Relaxed crystal structures

Sc7C5 (C2/m), relaxed in r2SCAN+rVV10:
{"group": "C2/m", "cell": {"a": 10.894, "b": 3.309, "c": 9.773, "beta": 106.17}, "sites": [["Sc", "2a", 0, 0, 0], ["Sc", "4i", 0.1513, 0, 0.5544], ["Sc", "4i", 0.2348, 0, 0.8638], ["Sc", "4i", 0.4546, 0, 0.7143], ["C", "2d", 0, 0.5, 0.5], ["C", "4i", 0.1915, 0, 0.3086], ["C", "4i", 0.3849, 0, 0.0744]]}

Sc2In2C (P-3m1), relaxed in r2SCAN+rVV10:
{"group": "P-3m1", "cell": {"a": 3.375, "c": 9.776}, "sites": [["C", "1a", 0, 0, 0], ["Sc", "2d", "1/3", "2/3", 0.1225], ["In", "2d", "2/3", "1/3", 0.3778]]}

NaSc2B3 (P-3m1), relaxed in r2SCAN+rVV10:
{"group": "P-3m1", "cell": {"a": 3.166, "c": 19.933}, "sites": [["B", "2d", "1/3", "2/3", 0], ["Sc", "2c", 0, 0, 0.0875], ["B", "2d", "1/3", "2/3", 0.1772], ["B", "2d", "2/3", "1/3", 0.1771], ["Sc", "2c", 0, 0, 0.2611], ["Na", "2d", "1/3", "2/3", 0.4177]]}

Sc2PbB3 (P-3m1), relaxed in r2SCAN+rVV10:
{"group": "P-3m1", "cell": {"a": 3.194, "c": 18.916}, "sites": [["B", "2d", "1/3", "2/3", 0], ["Sc", "2c", 0, 0, 0.0921], ["B", "2d", "1/3", "2/3", 0.1861], ["B", "2d", "2/3", "1/3", 0.1862], ["Sc", "2c", 0, 0, 0.2747], ["Pb", "2d", "1/3", "2/3", 0.4158]]}

Sc2PbB3 (P-6m2), no spin, relaxed in r2SCAN+rVV10:
{"group": "P-6m2", "cell": {"a": 3.196, "c": 18.78}, "sites": [["B", "1c", "1/3", "2/3", 0], ["B", "1e", "2/3", "1/3", 0], ["Sc", "2g", 0, 0, 0.0928], ["B", "2h", "1/3", "2/3", 0.1873], ["B", "2i", "2/3", "1/3", 0.1878], ["Sc", "2g", 0, 0, 0.2764], ["Pb", "2h", "1/3", "2/3", 0.4152]]}

KSc15B24 (P-62m), relaxed in r2SCAN+rVV10:
{"group": "P-62m", "cell": {"a": 5.433, "c": 21.37}, "sites": [["K", "1b", 0, 0, 0.5], ["Sc", "3f", 0.3333, 0, 0], ["B", "2e", 0, 0, 0.0825], ["B", "4h", "1/3", "2/3", 0.0825], ["B", "6i", 0.6667, 0, 0.0825], ["Sc", "6i", 0.3334, 0, 0.1644], ["B", "2e", 0, 0, 0.248], ["B", "4h", "1/3", "2/3", 0.2481], ["B", "6i", 0.6669, 0, 0.248], ["Sc", "6i", 0.3337, 0, 0.3275]]}

KSc8B12 (Pmma), relaxed in r2SCAN+rVV10:
{"group": "Pmma", "cell": {"a": 6.28, "b": 17.771, "c": 5.441}, "sites": [["K", "2f", 0.25, 0.5, 0.2538], ["B", "2e", 0.25, 0, 0.3334], ["B", "2e", 0.25, 0, 0.6666], ["B", "4i", 0, 0, 0.1668], ["Sc", "4k", 0.25, 0.0984, -0.0001], ["Sc", "4h", 0, 0.0986, 0.5], ["B", "4k", 0.25, 0.1991, 0.3329], ["B", "4k", 0.25, 0.1991, 0.6667], ["B", "8l", 0.0001, 0.1992, 0.1665], ["Sc", "4k", 0.25, 0.2944, -0.0014], ["Sc", "4h", 0, 0.2941, 0.5]]}

KSc8B12 (Pmma), relaxed in PBEsol:
{"group": "Pmma", "cell": {"a": 6.246, "b": 17.674, "c": 5.409}, "sites": [["K", "2f", 0.25, 0.5, 0.2529], ["B", "2e", 0.25, 0, 0.3333], ["B", "2e", 0.25, 0, 0.6667], ["B", "4i", 0, 0, 0.1667], ["Sc", "4k", 0.25, 0.098, -0.0001], ["Sc", "4h", 0, 0.098, 0.5], ["B", "4k", 0.25, 0.1983, 0.3331], ["B", "4k", 0.25, 0.1983, 0.6665], ["B", "8l", 0.0001, 0.1983, 0.1667], ["Sc", "4k", 0.25, 0.2926, -0.0014], ["Sc", "4h", 0, 0.2928, 0.5]]}

Sc2HgB3 (P-3m1), relaxed in r2SCAN+rVV10:
{"group": "P-3m1", "cell": {"a": 3.171, "c": 17.702}, "sites": [["B", "2d", "1/3", "2/3", 0.0001], ["Sc", "2c", 0, 0, 0.0984], ["B", "2d", "1/3", "2/3", 0.1991], ["B", "2d", "2/3", "1/3", 0.1995], ["Sc", "2c", 0, 0, 0.2936], ["Hg", "2d", "1/3", "2/3", 0.4289]]}

Sc5B8Bi2 (P-6m2), relaxed in r2SCAN+rVV10:
{"group": "P-6m2", "cell": {"a": 3.197, "c": 23.098}, "sites": [["Sc", "1a", 0, 0, 0], ["B", "2h", "1/3", "2/3", 0.0758], ["B", "2i", "2/3", "1/3", 0.0758], ["Sc", "2g", 0, 0, 0.151], ["B", "2h", "1/3", "2/3", 0.2277], ["B", "2i", "2/3", "1/3", 0.2284], ["Sc", "2g", 0, 0, 0.2998], ["Bi", "2h", "1/3", "2/3", 0.4123]]}

Sc5PbB8Bi (P3m1), relaxed in r2SCAN+rVV10:
{"group": "P3m1", "cell": {"a": 3.189, "c": 22.725}, "sites": [["Sc", "1a", 0, 0, 0], ["B", "1b", "1/3", "2/3", 0.0772], ["B", "1c", "2/3", "1/3", 0.0772], ["Sc", "1a", 0, 0, 0.1536], ["B", "1b", "1/3", "2/3", 0.2318], ["B", "1c", "2/3", "1/3", 0.2324], ["Sc", "1a", 0, 0, 0.3048], ["Bi", "1b", "1/3", "2/3", 0.4198], ["Pb", "1b", "1/3", "2/3", 0.5764], ["Sc", "1a", 0, 0, 0.6946], ["B", "1b", "1/3", "2/3", 0.768], ["B", "1c", "2/3", "1/3", 0.7678], ["Sc", "1a", 0, 0, 0.8464], ["B", "1b", "1/3", "2/3", 0.9228], ["B", "1c", "2/3", "1/3", 0.9228]]}

Sc5PbB8Bi (P3m1), no spin, relaxed in r2SCAN+rVV10:
{"group": "P3m1", "cell": {"a": 3.188, "c": 22.822}, "sites": [["Sc", "1a", 0, 0, 0], ["B", "1b", "1/3", "2/3", 0.0769], ["B", "1c", "2/3", "1/3", 0.0768], ["Sc", "1a", 0, 0, 0.1529], ["B", "1b", "1/3", "2/3", 0.2308], ["B", "1c", "2/3", "1/3", 0.2314], ["Sc", "1a", 0, 0, 0.3037], ["Bi", "1b", "1/3", "2/3", 0.4181], ["Pb", "1c", "2/3", "1/3", 0.5775], ["Sc", "1a", 0, 0, 0.6958], ["B", "1b", "1/3", "2/3", 0.7689], ["B", "1c", "2/3", "1/3", 0.769], ["Sc", "1a", 0, 0, 0.8471], ["B", "1b", "1/3", "2/3", 0.9232], ["B", "1c", "2/3", "1/3", 0.9231]]}

Sc5SnB8Sb (P3m1), relaxed in r2SCAN+rVV10:
{"group": "P3m1", "cell": {"a": 3.171, "c": 21.894}, "sites": [["Sc", "1a", 0, 0, 0], ["B", "1b", "1/3", "2/3", 0.0803], ["B", "1c", "2/3", "1/3", 0.0802], ["Sc", "1a", 0, 0, 0.1599], ["B", "1b", "1/3", "2/3", 0.241], ["B", "1c", "2/3", "1/3", 0.2415], ["Sc", "1a", 0, 0, 0.3174], ["Sb", "1b", "1/3", "2/3", 0.4287], ["Sn", "1b", "1/3", "2/3", 0.5687], ["Sc", "1a", 0, 0, 0.682], ["B", "1b", "1/3", "2/3", 0.759], ["B", "1c", "2/3", "1/3", 0.7586], ["Sc", "1a", 0, 0, 0.8401], ["B", "1b", "1/3", "2/3", 0.9197], ["B", "1c", "2/3", "1/3", 0.9198]]}

Sc6PbB10Bi (P3m1), relaxed in r2SCAN+rVV10:
{"group": "P3m1", "cell": {"a": 3.181, "c": 26.21}, "sites": [["B", "1b", "1/3", "2/3", 0], ["B", "1c", "2/3", "1/3", 0], ["Sc", "1a", 0, 0, 0.0668], ["B", "1b", "1/3", "2/3", 0.1338], ["B", "1c", "2/3", "1/3", 0.1338], ["Sc", "1a", 0, 0, 0.2001], ["B", "1b", "1/3", "2/3", 0.2679], ["B", "1c", "2/3", "1/3", 0.2684], ["Sc", "1a", 0, 0, 0.3312], ["Bi", "1b", "1/3", "2/3", 0.4308], ["Pb", "1b", "1/3", "2/3", 0.5659], ["Sc", "1a", 0, 0, 0.6682], ["B", "1b", "1/3", "2/3", 0.7319], ["B", "1c", "2/3", "1/3", 0.7318], ["Sc", "1a", 0, 0, 0.8], ["B", "1b", "1/3", "2/3", 0.8662], ["B", "1c", "2/3", "1/3", 0.8662], ["Sc", "1a", 0, 0, 0.9332]]}

Sc7PbB12Bi (P3m1), relaxed in r2SCAN+rVV10:
{"group": "P3m1", "cell": {"a": 3.176, "c": 29.728}, "sites": [["Sc", "1a", 0, 0, 0], ["B", "1b", "1/3", "2/3", 0.059], ["B", "1c", "2/3", "1/3", 0.059], ["Sc", "1a", 0, 0, 0.1179], ["B", "1b", "1/3", "2/3", 0.177], ["B", "1c", "2/3", "1/3", 0.1769], ["Sc", "1a", 0, 0, 0.2355], ["B", "1b", "1/3", "2/3", 0.2953], ["B", "1c", "2/3", "1/3", 0.2956], ["Sc", "1a", 0, 0, 0.3512], ["Bi", "1b", "1/3", "2/3", 0.4389], ["Pb", "1b", "1/3", "2/3", 0.5582], ["Sc", "1a", 0, 0, 0.6484], ["B", "1b", "1/3", "2/3", 0.7046], ["B", "1c", "2/3", "1/3", 0.7045], ["Sc", "1a", 0, 0, 0.7646], ["B", "1b", "1/3", "2/3", 0.823], ["B", "1c", "2/3", "1/3", 0.8231], ["Sc", "1a", 0, 0, 0.8821], ["B", "1b", "1/3", "2/3", 0.9411], ["B", "1c", "2/3", "1/3", 0.9411]]}

Sc7PbB12Bi (P3m1), relaxed in r2SCAN+rVV10:
{"group": "P3m1", "cell": {"a": 3.176, "c": 59.316}, "sites": [["Pb", "1b", "1/3", "2/3", 0.0271], ["Sc", "1a", 0, 0, 0.0714], ["B", "1b", "1/3", "2/3", 0.0997], ["B", "1c", "2/3", "1/3", 0.0995], ["Sc", "1a", 0, 0, 0.1296], ["B", "1b", "1/3", "2/3", 0.159], ["B", "1c", "2/3", "1/3", 0.159], ["Sc", "1a", 0, 0, 0.1886], ["B", "1b", "1/3", "2/3", 0.2181], ["B", "1c", "2/3", "1/3", 0.2181], ["Sc", "1a", 0, 0, 0.2477], ["B", "1b", "1/3", "2/3", 0.2772], ["B", "1c", "2/3", "1/3", 0.2772], ["Sc", "1a", 0, 0, 0.3068], ["B", "1b", "1/3", "2/3", 0.3364], ["B", "1c", "2/3", "1/3", 0.3364], ["Sc", "1a", 0, 0, 0.3657], ["B", "1b", "1/3", "2/3", 0.3956], ["B", "1c", "2/3", "1/3", 0.3959], ["Sc", "1a", 0, 0, 0.4238], ["Bi", "1b", "1/3", "2/3", 0.4676], ["Bi", "1c", "2/3", "1/3", 0.5324], ["Sc", "1a", 0, 0, 0.5762], ["B", "1b", "1/3", "2/3", 0.6041], ["B", "1c", "2/3", "1/3", 0.6044], ["Sc", "1a", 0, 0, 0.6343], ["B", "1b", "1/3", "2/3", 0.6637], ["B", "1c", "2/3", "1/3", 0.6637], ["Sc", "1a", 0, 0, 0.6932], ["B", "1b", "1/3", "2/3", 0.7228], ["B", "1c", "2/3", "1/3", 0.7228], ["Sc", "1a", 0, 0, 0.7523], ["B", "1b", "1/3", "2/3", 0.7819], ["B", "1c", "2/3", "1/3", 0.7819], ["Sc", "1a", 0, 0, 0.8114], ["B", "1b", "1/3", "2/3", 0.841], ["B", "1c", "2/3", "1/3", 0.841], ["Sc", "1a", 0, 0, 0.8704], ["B", "1b", "1/3", "2/3", 0.9004], ["B", "1c", "2/3", "1/3", 0.9005], ["Sc", "1a", 0, 0, 0.9286], ["Pb", "1b", "1/3", "2/3", 0.9729]]}

Sc7PbB12Bi (P3m1), relaxed in r2SCAN+rVV10:
{"group": "P3m1", "cell": {"a": 3.188, "c": 29.18}, "sites": [["B", "1b", "1/3", "2/3", 0], ["B", "1c", "2/3", "1/3", 0.0006], ["Sc", "1a", 0, 0, 0.0574], ["B", "1b", "1/3", "2/3", 0.1178], ["B", "1c", "2/3", "1/3", 0.1176], ["Sc", "1a", 0, 0, 0.1776], ["B", "1b", "1/3", "2/3", 0.2376], ["B", "1c", "2/3", "1/3", 0.2376], ["Sc", "1a", 0, 0, 0.2977], ["B", "1b", "1/3", "2/3", 0.3576], ["B", "1c", "2/3", "1/3", 0.3576], ["Sc", "1a", 0, 0, 0.4178], ["B", "1b", "1/3", "2/3", 0.4777], ["B", "1c", "2/3", "1/3", 0.4777], ["Sc", "1a", 0, 0, 0.5374], ["B", "1b", "1/3", "2/3", 0.5981], ["B", "1c", "2/3", "1/3", 0.5987], ["Sc", "1a", 0, 0, 0.6542], ["Bi", "1b", "1/3", "2/3", 0.7423], ["Sc", "1c", "2/3", "1/3", 0.8305], ["Pb", "1a", 0, 0, 0.9217]]}

Sc7PbB12Bi (Pmm2), relaxed in r2SCAN+rVV10:
{"group": "Pmm2", "cell": {"a": 3.177, "b": 29.733, "c": 5.499}, "sites": [["Sc", "1a", 0, 0, 0], ["Sc", "1c", 0.5, 0, 0.4999], ["B", "2g", 0, 0.059, 0.3334], ["B", "2g", 0, 0.059, 0.6665], ["B", "2h", 0.5, 0.059, 0.1666], ["B", "2h", 0.5, 0.059, 0.8332], ["Sc", "2g", 0, 0.1179, 0], ["Sc", "2h", 0.5, 0.118, 0.4999], ["B", "2g", 0, 0.177, 0.3332], ["B", "2g", 0, 0.177, 0.6667], ["B", "2h", 0.5, 0.1769, 0.1665], ["B", "2h", 0.5, 0.1769, 0.8333], ["Sc", "2g", 0, 0.2355, 0.0001], ["Sc", "2h", 0.5, 0.2356, 0.4998], ["B", "2g", 0, 0.2955, 0.3337], ["B", "2g", 0, 0.2958, 0.6663], ["B", "2h", 0.5, 0.2955, 0.167], ["B", "2h", 0.5, 0.2952, 0.8329], ["Sc", "2g", 0, 0.3508, 0.0002], ["Sc", "2h", 0.5, 0.3519, 0.4992], ["Pb", "2g", 0, 0.445, 0.3428], ["Bi", "2h", 0.5, 0.4367, 0.8453]]}
